Relaxed crystal structures

PtPb (P6/mmm), relaxed in r2SCAN:
{"group": "P6/mmm", "cell": {"a": 5.658, "c": 5.097}, "sites": [["Pt", "3f", 0.5, 0, 0], ["Pb", "1a", 0, 0, 0], ["Pb", "2d", "1/3", "2/3", 0.5]]}

Pt3TlPb2 (P6/mmm), relaxed in r2SCAN:
{"group": "P6/mmm", "cell": {"a": 5.668, "c": 4.931}, "sites": [["Pt", "3f", 0.5, 0, 0], ["Tl", "1a", 0, 0, 0], ["Pb", "2d", "1/3", "2/3", 0.5]]}

PtPb3 (P63/mcm), relaxed in r2SCAN:
{"group": "P6_3/mcm", "cell": {"a": 6.52, "c": 5.908}, "sites": [["Pt", "2b", 0, 0, 0], ["Pb", "6g", 0.3681, 0, 0.25]]}

PtPb3 (Cmcm), relaxed in r2SCAN:
{"group": "Cmcm", "cell": {"a": 3.936, "b": 12.291, "c": 8.885}, "sites": [["Pt", "4c", 0, 0.2443, 0.25], ["Pb", "4c", 0, 0.5789, 0.25], ["Pb", "8f", 0, 0.1435, 0.5594]]}

PtPb3 (R-3), relaxed in r2SCAN:
{"group": "R-3", "cell": {"a": 6.463, "c": 18.422}, "sites": [["Pt", "6c", 0, 0, 0.1718], ["Pb", "18f", 0.3216, 0.3478, 0.0761]]}
